Relaxed structures: I4/mmm TiAl3(001) on Fm-3m K2PtCl6(110)

9 cells of TiAl3(001) on 2 of K2PtCl6(110), with [1-30] along [1-1-2]; the film is strained by +3.4% and −2.5% in the plane and +0.2% along its normal. The learned potential PET-MAD placed the film on the substrate, for up to three pairs of terminations. DFT then relaxed up to 6 Å on each side of the interface, with the rest of the substrate held and the rest of the film rigid, and the same atoms of each slab alone.

The interface (81 Al, 72 Cl, 24 K, 12 Pt and 27 Ti atoms), relaxed in r2SCAN+rVV10:
216
Lattice="6.8319 9.6618 0 -6.8319 9.6618 0 0 0 48" pbc="T T F"
Cl -1.745 4.83 7.359
Cl 1.736 4.824 7.369
Cl -1.745 14.492 7.359
Cl 1.736 14.486 7.369
Pt -3.416 4.833 8.973
Pt 3.416 4.833 8.973
Cl -3.42 7.169 8.982
Cl 3.412 7.169 8.982
Cl -3.413 12.159 8.992
Cl 3.419 12.159 8.992
K -0.001 2.625 9.139
K 0 7.041 9.141
K -0.001 12.286 9.139
K 0 16.703 9.141
Cl -1.786 4.836 10.654
Cl 1.792 4.832 10.661
Cl -5.2 9.663 10.693
Cl -1.634 9.658 10.697
Cl 1.632 9.663 10.693
Cl 5.198 9.658 10.697
Cl -1.786 14.498 10.654
Cl 1.792 14.494 10.661
Pt 0 0.001 12.365
Cl -0.001 2.329 12.39
K -3.417 7.236 12.392
K 3.415 7.236 12.392
Cl 0.002 7.335 12.392
Pt 0 9.663 12.365
Cl -0.001 11.991 12.39
K -3.418 12.086 12.393
K 3.414 12.086 12.393
Cl 0.002 16.997 12.392
Cl -5.187 9.662 14.018
Cl -1.645 9.662 14.018
Cl 1.645 9.662 14.018
Cl 5.187 9.662 14.018
Cl -1.771 4.831 14.143
Cl 1.771 4.831 14.143
Cl -1.771 14.493 14.143
Cl 1.771 14.493 14.143
K 0 2.415 15.788
Pt -3.416 4.831 15.788
Pt 3.416 4.831 15.788
Cl -3.416 7.158 15.788
K 0 7.246 15.788
Cl 3.416 7.158 15.788
K 0 12.077 15.788
Cl -3.416 12.166 15.788
Cl 3.416 12.166 15.788
K 0 16.908 15.788
Cl -1.771 4.831 17.434
Cl 1.771 4.831 17.434
Cl -1.771 14.493 17.434
Cl 1.771 14.493 17.434
Cl -5.187 9.662 17.559
Cl -1.645 9.662 17.559
Cl 1.645 9.662 17.559
Cl 5.187 9.662 17.559
Pt 0 0 19.204
Cl 0 2.327 19.204
K -3.416 7.246 19.204
K 3.416 7.246 19.204
Cl 0 7.335 19.204
Pt 0 9.662 19.204
Cl 0 11.989 19.204
K -3.416 12.077 19.204
K 3.416 12.077 19.204
Cl 0 16.997 19.204
Cl -5.187 9.662 20.85
Cl -1.645 9.662 20.85
Cl 1.645 9.662 20.85
Cl 5.187 9.662 20.85
Cl -1.771 4.831 20.975
Cl 1.771 4.831 20.975
Cl -1.771 14.493 20.975
Cl 1.771 14.493 20.975
K 0.037 2.438 22.355
K -0.024 7.203 22.375
K 0.042 12.102 22.525
K -0.036 16.89 22.492
Cl -3.412 7.176 22.642
Cl 3.322 7.156 22.633
Cl -3.401 12.135 22.562
Cl 3.481 12.15 22.567
Pt -3.39 4.828 22.657
Pt 3.386 4.815 22.654
Cl -1.647 4.841 24.343
Cl 1.618 4.781 24.311
Cl 1.792 14.448 24.359
Cl -1.811 14.476 24.378
Cl -5.421 9.881 24.543
Cl 5.208 9.053 24.821
Cl 1.597 10.114 24.927
Cl -1.548 9.691 25.165
K 3.841 11.992 25.569
K -3.669 12.07 25.562
K -3.3 7.134 25.692
K 3.106 7.098 25.727
Pt 0.213 18.485 26.203
Pt -0.029 10.949 26.37
Cl 1.435 12.481 27.52
Cl -4.737 9.001 27.595
Cl -0.978 16.958 27.571
Cl -1.723 11.681 27.743
Cl 1.432 3.567 28.12
Cl -0.89 6.678 28.11
Cl 2.252 8.865 28.165
Cl 5.237 10.99 28.155
Ti -0.123 2.477 29.943
Ti 0.644 7.807 29.934
Ti 3.682 9.971 29.946
Ti 1.402 13.126 29.892
Ti -0.861 16.458 29.925
Ti 2.855 4.527 30
Ti -2.323 5.731 29.998
Ti -4.672 8.862 29.981
Ti -1.661 11.07 30.031
Al -1.281 13.793 30.145
Al 1.829 15.816 30.082
Al 3.298 7.178 30.174
Al -2.031 8.434 30.184
Al 4.058 12.752 30.168
Al 6.378 9.431 30.311
Al 0.956 10.488 30.27
Al -4.277 11.505 30.292
Al 0.268 5.14 30.382
Al 2.162 8.88 32.144
Al 1.397 3.497 32.197
Al -1.289 4.06 32.233
Al 1.815 6.214 32.236
Al -0.873 6.783 32.182
Al -3.528 7.262 32.178
Al 4.806 8.343 32.19
Al -0.509 9.438 32.23
Al -3.152 9.948 32.215
Al -5.809 10.491 32.247
Al 5.189 11.058 32.151
Al 2.549 11.584 32.178
Al -0.111 12.144 32.169
Al -2.76 12.654 32.194
Al 2.91 14.274 32.162
Al 0.275 14.803 32.177
Al -2.382 15.322 32.178
Al 0.657 17.45 32.17
Al -0.124 2.448 34.327
Al 2.927 4.595 34.323
Ti 0.266 5.135 34.288
Al -2.397 5.672 34.317
Ti 3.311 7.284 34.293
Al 0.651 7.824 34.32
Ti -2.01 8.357 34.302
Al -4.673 8.881 34.33
Ti 6.331 9.427 34.299
Al 3.68 9.966 34.303
Ti 1.031 10.507 34.297
Al -1.628 11.044 34.326
Ti -4.294 11.569 34.303
Ti 4.051 12.645 34.295
Al 1.401 13.186 34.314
Ti -1.25 13.725 34.296
Ti 1.78 15.865 34.297
Al -0.869 16.407 34.318
Al 1.402 3.526 36.444
Al -1.252 4.061 36.418
Al 1.784 6.208 36.418
Al -0.876 6.747 36.444
Al -3.529 7.281 36.418
Al 4.821 8.355 36.418
Al 2.161 8.894 36.444
Al -0.493 9.428 36.418
Al -3.153 9.967 36.444
Al -5.806 10.502 36.418
Al 5.197 11.041 36.444
Al 2.544 11.575 36.418
Al -0.116 12.114 36.444
Al -2.77 12.649 36.418
Al 2.92 14.261 36.444
Al 0.266 14.796 36.418
Al -2.394 15.335 36.444
Al 0.643 17.482 36.444
Al 0.264 5.135 38.517
Al 3.3 7.282 38.517
Al -2.014 8.356 38.517
Al 6.336 9.429 38.517
Al 1.023 10.503 38.517
Al -4.291 11.576 38.517
Al 4.059 12.65 38.517
Al -1.255 13.723 38.517
Al 1.782 15.87 38.517
Ti -0.115 2.449 38.581
Ti 2.921 4.596 38.581
Ti -2.392 5.67 38.581
Ti 0.644 7.817 38.581
Ti -4.67 8.89 38.581
Ti 3.681 9.964 38.581
Ti -1.633 11.037 38.581
Ti 1.403 13.184 38.581
Ti -0.874 16.405 38.581
Al 1.402 3.526 40.62
Al -1.255 4.065 40.621
Al 1.781 6.212 40.621
Al -0.875 6.747 40.62
Al -3.533 7.285 40.621
Al 4.818 8.359 40.621
Al 2.161 8.894 40.62
Al -0.496 9.432 40.621
Al -3.152 9.967 40.62
Al -5.81 10.506 40.621
Al 5.198 11.041 40.62
Al 2.54 11.579 40.621
Al -0.116 12.114 40.62
Al -2.773 12.653 40.621
Al 2.92 14.262 40.62
Al 0.263 14.8 40.621
Al -2.393 15.335 40.62
Al 0.643 17.482 40.62

The strained slab of I4/mmm TiAl3(001) alone (81 Al and 27 Ti atoms), relaxed in r2SCAN+rVV10:
108
Lattice="6.8319 9.6618 0 -6.8319 9.6618 0 0 0 24" pbc="T T F"
Ti -0.106 2.445 6.747
Ti 2.93 4.593 6.747
Al 0.273 5.13 6.678
Ti -2.384 5.666 6.747
Al 3.31 7.277 6.678
Ti 0.653 7.813 6.747
Al -2.004 8.35 6.678
Ti -4.661 8.887 6.747
Al 6.346 9.424 6.678
Ti 3.689 9.96 6.747
Al 1.032 10.497 6.678
Ti -1.625 11.034 6.747
Al -4.281 11.571 6.678
Al 4.069 12.644 6.678
Ti 1.412 13.181 6.747
Al -1.245 13.718 6.678
Al 1.791 15.865 6.678
Ti -0.865 16.401 6.747
Al 1.412 3.519 8.839
Al -1.245 4.056 8.843
Al 1.792 6.203 8.843
Al -0.865 6.74 8.839
Al -3.522 7.277 8.843
Al 4.828 8.35 8.843
Al 2.171 8.887 8.839
Al -0.486 9.424 8.843
Al -3.143 9.96 8.839
Al -5.799 10.497 8.843
Al 5.207 11.034 8.839
Al 2.551 11.571 8.843
Al -0.106 12.107 8.839
Al -2.763 12.644 8.843
Al 2.93 14.254 8.839
Al 0.273 14.791 8.843
Al -2.384 15.328 8.839
Al 0.653 17.475 8.839
Al -0.106 2.446 10.963
Al 2.93 4.593 10.963
Ti 0.274 5.129 11.01
Al -2.383 5.666 10.963
Ti 3.31 7.277 11.01
Al 0.653 7.813 10.963
Ti -2.004 8.35 11.01
Al -4.661 8.887 10.963
Ti 6.346 9.424 11.01
Al 3.689 9.96 10.963
Ti 1.033 10.497 11.01
Al -1.624 11.034 10.963
Ti -4.281 11.571 11.01
Ti 4.069 12.644 11.01
Al 1.412 13.181 10.963
Ti -1.245 13.718 11.01
Ti 1.792 15.865 11.01
Al -0.865 16.401 10.963
Al 1.41 3.521 13.141
Al -1.243 4.056 13.115
Al 1.793 6.203 13.115
Al -0.867 6.742 13.141
Al -3.52 7.276 13.115
Al 4.83 8.35 13.115
Al 2.17 8.889 13.141
Al -0.484 9.423 13.115
Al -3.144 9.962 13.141
Al -5.798 10.497 13.115
Al 5.206 11.036 13.141
Al 2.552 11.571 13.115
Al -0.108 12.109 13.141
Al -2.761 12.644 13.115
Al 2.929 14.256 13.141
Al 0.275 14.791 13.115
Al -2.385 15.33 13.141
Al 0.651 17.477 13.141
Al 0.272 5.13 15.214
Al 3.309 7.277 15.214
Al -2.005 8.351 15.214
Al 6.345 9.424 15.214
Al 1.031 10.498 15.214
Al -4.282 11.571 15.214
Al 4.068 12.645 15.214
Al -1.246 13.718 15.214
Al 1.79 15.865 15.214
Ti -0.106 2.444 15.277
Ti 2.93 4.591 15.277
Ti -2.384 5.665 15.277
Ti 0.653 7.812 15.277
Ti -4.661 8.885 15.277
Ti 3.689 9.959 15.277
Ti -1.624 11.032 15.277
Ti 1.412 13.179 15.277
Ti -0.865 16.4 15.277
Al 1.411 3.521 17.317
Al -1.246 4.06 17.318
Al 1.79 6.207 17.318
Al -0.867 6.742 17.317
Al -3.524 7.28 17.318
Al 4.826 8.354 17.318
Al 2.17 8.889 17.317
Al -0.487 9.428 17.318
Al -3.144 9.962 17.317
Al -5.801 10.501 17.318
Al 5.206 11.036 17.317
Al 2.549 11.575 17.318
Al -0.107 12.11 17.317
Al -2.765 12.648 17.318
Al 2.929 14.257 17.317
Al 0.272 14.795 17.318
Al -2.385 15.33 17.317
Al 0.652 17.477 17.317
